Relaxed point defects in BiGeBO5 (P31)

Each is one defect in a periodic cell, named by the atoms that it adds and removes. Nearby atoms may have rearranged, and its site needn't be the most stable one. Unless it was free, the lattice is the bulk crystal's, which may come from another functional.

One O vacancy (B9Bi9Ge9O44), relaxed in r2SCAN:
71
Lattice="3.4601 -5.9931 6.8018 -6.9203 0 6.8018 0 0 -20.4055" pbc="T T T"
O -0.319 -0.22 -17.407
B -0.752 -0.014 -16.034
Bi -4.009 -0.051 -15.844
O -1.802 -1.094 -15.728
O -0.201 -1.932 -13.595
O -5.075 -0.837 -13.589
Bi 2.032 -3.539 -13.377
O 0.77 -3.436 -11.408
Bi -1.384 -2.635 -11.306
O -3.255 -0.924 -11.214
O -0.325 -0.251 -10.623
O -1.113 -3.637 -9.181
B -0.719 -0.081 -9.238
Bi -4.071 -0.112 -9.113
O 1.947 -4.767 -9.027
O -4.547 -2.323 -8.985
O -1.803 -1.081 -8.92
O -6.508 -0.153 -8.349
Ge -1.492 -2.51 -7.923
B -6.451 -0.619 -6.979
O 0.324 -5.163 -6.857
O -0.173 -2.014 -6.85
Bi 2.023 -3.716 -6.656
O -2.636 -2.844 -6.68
O -5.041 -0.982 -6.652
O -3.615 -5.545 -6.069
Ge -0.584 -5.989 -5.626
B -3.212 -5.229 -4.698
O 0.825 -3.47 -4.654
O -1.719 -5.117 -4.578
Bi -1.509 -2.502 -4.55
O -3.055 -0.822 -4.487
O -3.627 -3.814 -4.433
O -0.26 -0.323 -3.843
Ge 1.999 -3.472 -3.377
Ge -4.937 -3.173 -3.225
B -0.8 -0.114 -2.508
O -0.955 -3.667 -2.391
O 1.999 -4.796 -2.205
O -1.791 -1.189 -2.194
O -6.484 -0.208 -1.579
Ge -1.398 -2.567 -1.147
B -6.443 -0.68 -0.214
O 0.227 -5.025 -0.087
Bi 2.074 -3.612 0.03
O -0.218 -1.87 -0.015
O -2.578 -2.892 0.07
O -5.034 -1.026 0.104
O -3.529 -5.573 0.724
Ge -0.523 -5.968 1.146
Ge -4.014 -0.013 1.118
B -3.134 -5.288 2.116
O 0.826 -3.165 2.12
Bi -1.43 -2.393 2.129
O -1.655 -5.185 2.269
O -3.125 -0.848 2.331
O -3.529 -3.861 2.384
Ge 1.963 -3.446 3.389
O 1.699 -4.921 4.344
O -0.917 -3.628 4.441
Bi -0.495 -5.815 4.556
O -4.69 -2.199 4.553
O -6.639 -0.016 5.241
Ge -1.426 -2.512 5.675
B -6.517 -0.524 6.585
O 0.229 -5.09 6.668
O -2.611 -2.96 6.832
O -3.57 -5.645 7.476
B -3.185 -5.332 8.853
O -1.685 -5.141 8.976
O -3.614 -3.934 9.132
